Relaxed crystal structures

CoPdSn4 (P4/mmm), relaxed in r2SCAN:
{"group": "P4/mmm", "cell": {"a": 4.434, "c": 6.388}, "sites": [["Co", "1a", 0, 0, 0], ["Pd", "1d", 0.5, 0.5, 0.5], ["Sn", "4i", 0, 0.5, 0.2378]]}

CoPtSn4 (P4/mmm), relaxed in r2SCAN:
{"group": "P4/mmm", "cell": {"a": 4.438, "c": 6.372}, "sites": [["Co", "1a", 0, 0, 0], ["Pt", "1d", 0.5, 0.5, 0.5], ["Sn", "4i", 0, 0.5, 0.2375]]}

NiPdSn4 (P4/mmm), relaxed in r2SCAN:
{"group": "P4/mmm", "cell": {"a": 4.48, "c": 6.397}, "sites": [["Ni", "1a", 0, 0, 0], ["Pd", "1d", 0.5, 0.5, 0.5], ["Sn", "4i", 0, 0.5, 0.2414]]}

NiRhGe4 (P4/mmm), relaxed in r2SCAN:
{"group": "P4/mmm", "cell": {"a": 4.079, "c": 5.792}, "sites": [["Ni", "1a", 0, 0, 0], ["Rh", "1d", 0.5, 0.5, 0.5], ["Ge", "4i", 0, 0.5, 0.2392]]}
